Relaxed structures: Ag(001) on Ta-ended Ta2N(10−11) (ε-Fe2N structure)

The metal film is strained to fit the substrate, and the learned potential PET-MAD placed it. DFT then relaxed the substrate's upper half and the film's two nearest planes, with the rest of the film rigid.

The substrate's slab alone (36 N and 72 Ta atoms), relaxed in r2SCAN+rVV10:
108
Lattice="9.1474 -4.9132 0 10.5718 9.8264 0 0 0 28.1828" pbc="T T F"
N 2.681 1.328 5.5
N 9.897 1.328 5.5
N 7.967 6.242 5.5
N 15.183 6.242 5.5
Ta 4.726 1.009 5.64
Ta 11.942 1.009 5.64
Ta 10.012 5.923 5.64
Ta 17.228 5.922 5.64
Ta 9.775 -3.684 5.957
N 6.356 -0.297 6.042
N 13.572 -0.297 6.042
Ta 7.845 1.229 5.957
Ta 15.062 1.229 5.957
N 11.641 4.616 6.042
N 18.858 4.616 6.042
Ta 13.131 6.143 5.957
Ta 4.801 -1.769 6.505
Ta 12.018 -1.769 6.505
Ta 10.087 3.144 6.505
Ta 17.303 3.144 6.505
N 9.882 -1.759 6.614
N 7.951 3.155 6.614
N 15.168 3.155 6.614
N 13.237 8.068 6.614
Ta 7.747 -1.654 6.89
Ta 5.817 3.26 6.89
Ta 13.033 3.26 6.89
Ta 11.103 8.173 6.89
Ta 2.764 0.173 7.452
Ta 9.98 0.173 7.452
Ta 8.05 5.086 7.452
Ta 15.266 5.086 7.452
Ta 5.882 0.456 8.083
Ta 13.099 0.456 8.083
Ta 11.168 5.369 8.083
Ta 18.385 5.369 8.083
Ta 10.093 -2.638 8.646
Ta 8.162 2.275 8.646
Ta 15.379 2.275 8.646
Ta 13.448 7.189 8.646
N 7.955 -2.501 8.883
N 6.024 2.412 8.883
N 13.241 2.412 8.883
N 11.31 7.325 8.883
Ta 5.829 -2.422 9.107
Ta 3.898 2.492 9.107
Ta 11.115 2.492 9.107
Ta 9.184 7.405 9.107
N 2.437 0.958 9.438
N 9.654 0.958 9.438
N 7.723 5.871 9.438
N 14.94 5.871 9.438
Ta 8.183 -0.565 9.728
Ta 6.252 4.348 9.728
Ta 13.469 4.348 9.728
Ta 11.538 9.261 9.728
N 6.045 -0.46 9.996
N 13.262 -0.46 9.996
N 11.331 4.453 9.996
N 18.548 4.453 9.996
Ta 3.899 -0.356 10.254
Ta 11.112 -0.357 10.252
Ta 9.176 4.553 10.259
Ta 16.396 4.554 10.26
Ta 8.179 -3.402 10.873
Ta 6.245 1.526 10.891
Ta 13.466 1.526 10.896
Ta 11.534 6.429 10.88
Ta 1.987 1.74 11.347
Ta 9.196 1.741 11.347
Ta 14.499 6.659 11.349
Ta 7.275 6.655 11.351
Ta 6.256 -1.321 11.915
Ta 4.317 3.604 11.919
Ta 11.532 3.592 11.921
Ta 9.608 8.489 11.916
N 4.113 -1.204 12.219
N 11.323 -1.211 12.204
N 9.383 3.696 12.204
N 16.608 3.701 12.218
Ta 9.181 -1.11 12.552
Ta 7.243 3.811 12.605
Ta 14.467 3.829 12.61
Ta 12.54 8.734 12.561
N 7.727 -2.664 12.828
N 11.083 7.171 12.85
N 5.786 2.256 12.906
N 13.006 2.269 12.93
Ta 4.277 0.802 13.034
Ta 11.519 0.782 13.057
Ta 9.615 5.671 13.087
Ta 16.804 5.702 13.054
N 2.191 0.839 13.422
N 9.409 0.815 13.402
N 7.507 5.764 13.408
N 14.725 5.788 13.425
Ta 9.272 -3.977 13.547
Ta 7.336 0.91 13.535
Ta 14.589 0.989 13.549
Ta 12.672 5.923 13.539
Ta 11.566 -2.134 14.041
Ta 9.622 2.747 14.03
Ta 16.917 2.778 14.047
Ta 4.444 -2.099 14.059
Ta 5.017 3.339 14.536
Ta 12.187 3.392 14.53
Ta 7.099 -1.715 14.56
Ta 10.395 8.155 14.554

The substrate's slab alone (36 N and 72 Ta atoms), relaxed in r2SCAN+rVV10:
108
Lattice="9.1474 -4.9132 0 10.5718 9.8264 0 0 0 28.1828" pbc="T T F"
N 2.681 1.328 5.5
N 9.897 1.328 5.5
N 7.967 6.242 5.5
N 15.183 6.242 5.5
Ta 4.726 1.009 5.64
Ta 11.942 1.009 5.64
Ta 10.012 5.923 5.64
Ta 17.228 5.922 5.64
Ta 9.775 -3.684 5.957
N 6.356 -0.297 6.042
N 13.572 -0.297 6.042
Ta 7.845 1.229 5.957
Ta 15.062 1.229 5.957
N 11.641 4.616 6.042
N 18.858 4.616 6.042
Ta 13.131 6.143 5.957
Ta 4.801 -1.769 6.505
Ta 12.018 -1.769 6.505
Ta 10.087 3.144 6.505
Ta 17.303 3.144 6.505
N 9.882 -1.759 6.614
N 7.951 3.155 6.614
N 15.168 3.155 6.614
N 13.237 8.068 6.614
Ta 7.747 -1.654 6.89
Ta 5.817 3.26 6.89
Ta 13.033 3.26 6.89
Ta 11.103 8.173 6.89
Ta 2.764 0.173 7.452
Ta 9.98 0.173 7.452
Ta 8.05 5.086 7.452
Ta 15.266 5.086 7.452
Ta 5.882 0.456 8.083
Ta 13.099 0.456 8.083
Ta 11.168 5.369 8.083
Ta 18.385 5.369 8.083
Ta 10.093 -2.638 8.646
Ta 8.162 2.275 8.646
Ta 15.379 2.275 8.646
Ta 13.448 7.189 8.646
N 7.955 -2.501 8.883
N 6.024 2.412 8.883
N 13.241 2.412 8.883
N 11.31 7.325 8.883
Ta 5.829 -2.422 9.107
Ta 3.898 2.492 9.107
Ta 11.115 2.492 9.107
Ta 9.184 7.405 9.107
N 2.437 0.958 9.438
N 9.654 0.958 9.438
N 7.723 5.871 9.438
N 14.94 5.871 9.438
Ta 8.183 -0.565 9.728
Ta 6.252 4.348 9.728
Ta 13.469 4.348 9.728
Ta 11.538 9.261 9.728
N 6.045 -0.46 9.996
N 13.262 -0.46 9.996
N 11.331 4.453 9.996
N 18.548 4.453 9.996
Ta 3.891 -0.361 10.254
Ta 11.108 -0.361 10.254
Ta 9.177 4.552 10.254
Ta 16.394 4.552 10.254
Ta 8.177 -3.394 10.885
Ta 6.246 1.519 10.885
Ta 13.463 1.519 10.885
Ta 11.532 6.433 10.885
Ta 1.992 1.74 11.349
Ta 9.208 1.74 11.349
Ta 7.278 6.653 11.349
Ta 14.494 6.653 11.349
Ta 6.255 -1.324 11.917
Ta 4.324 3.589 11.917
Ta 11.541 3.589 11.917
Ta 9.61 8.503 11.917
N 4.11 -1.211 12.209
N 11.326 -1.211 12.209
N 9.396 3.702 12.209
N 16.612 3.702 12.209
Ta 9.185 -1.097 12.582
Ta 7.254 3.816 12.582
Ta 14.471 3.816 12.582
Ta 12.54 8.729 12.582
N 7.729 -2.656 12.877
N 5.799 2.257 12.877
N 13.015 2.257 12.877
N 11.085 7.17 12.877
Ta 4.307 0.782 13.056
Ta 11.524 0.782 13.056
Ta 9.593 5.695 13.056
Ta 16.81 5.695 13.056
N 2.213 0.845 13.413
N 9.43 0.845 13.413
N 7.499 5.758 13.413
N 14.715 5.758 13.413
Ta 9.297 -3.95 13.545
Ta 7.367 0.963 13.545
Ta 14.583 0.963 13.545
Ta 12.652 5.877 13.545
Ta 4.388 -2.132 14.043
Ta 11.604 -2.132 14.043
Ta 9.674 2.781 14.043
Ta 16.89 2.781 14.043
Ta 7.001 -1.622 14.544
Ta 5.07 3.292 14.544
Ta 12.287 3.292 14.544
Ta 10.356 8.205 14.544

The strained film alone (68 Ag atoms), relaxed in r2SCAN+rVV10:
68
Lattice="9.1474 -4.9132 0 10.5718 9.8264 0 0 0 28.1828" pbc="T T F"
Ag 7.242 -3.451 16.845
Ag 10.1 -3.162 16.845
Ag 4.098 -0.85 16.845
Ag 6.956 -0.561 16.845
Ag 9.814 -0.272 16.845
Ag 12.672 0.017 16.845
Ag 3.811 2.04 16.845
Ag 6.669 2.329 16.845
Ag 9.527 2.618 16.845
Ag 12.385 2.907 16.845
Ag 15.243 3.196 16.845
Ag 18.101 3.485 16.845
Ag 6.382 5.219 16.845
Ag 9.24 5.508 16.845
Ag 12.098 5.797 16.845
Ag 14.956 6.086 16.845
Ag 11.812 8.688 16.845
Ag 5.671 -2.15 18.842
Ag 8.529 -1.861 18.842
Ag 11.387 -1.572 18.842
Ag 2.526 0.451 18.842
Ag 5.384 0.74 18.842
Ag 8.242 1.029 18.842
Ag 11.1 1.318 18.842
Ag 13.958 1.607 18.842
Ag 5.097 3.63 18.842
Ag 7.955 3.919 18.842
Ag 10.813 4.208 18.842
Ag 13.671 4.497 18.842
Ag 16.529 4.787 18.842
Ag 19.387 5.075 18.842
Ag 7.669 6.81 18.842
Ag 10.527 7.099 18.842
Ag 13.385 7.388 18.842
Ag 7.246 -3.448 20.889
Ag 10.104 -3.159 20.889
Ag 4.101 -0.847 20.889
Ag 6.959 -0.558 20.889
Ag 9.817 -0.269 20.889
Ag 12.675 0.02 20.889
Ag 3.814 2.043 20.889
Ag 6.672 2.332 20.889
Ag 9.53 2.621 20.889
Ag 12.388 2.91 20.889
Ag 15.246 3.199 20.889
Ag 18.104 3.488 20.889
Ag 6.386 5.222 20.889
Ag 9.244 5.511 20.889
Ag 12.102 5.8 20.889
Ag 14.96 6.089 20.889
Ag 11.815 8.69 20.889
Ag 5.673 -2.148 22.927
Ag 8.531 -1.859 22.927
Ag 11.389 -1.57 22.927
Ag 2.529 0.453 22.927
Ag 5.387 0.742 22.927
Ag 8.245 1.031 22.927
Ag 11.103 1.32 22.927
Ag 13.961 1.609 22.927
Ag 5.1 3.632 22.927
Ag 7.958 3.921 22.927
Ag 10.816 4.21 22.927
Ag 13.674 4.499 22.927
Ag 16.532 4.788 22.927
Ag 19.39 5.077 22.927
Ag 7.671 6.811 22.927
Ag 10.529 7.1 22.927
Ag 13.387 7.389 22.927
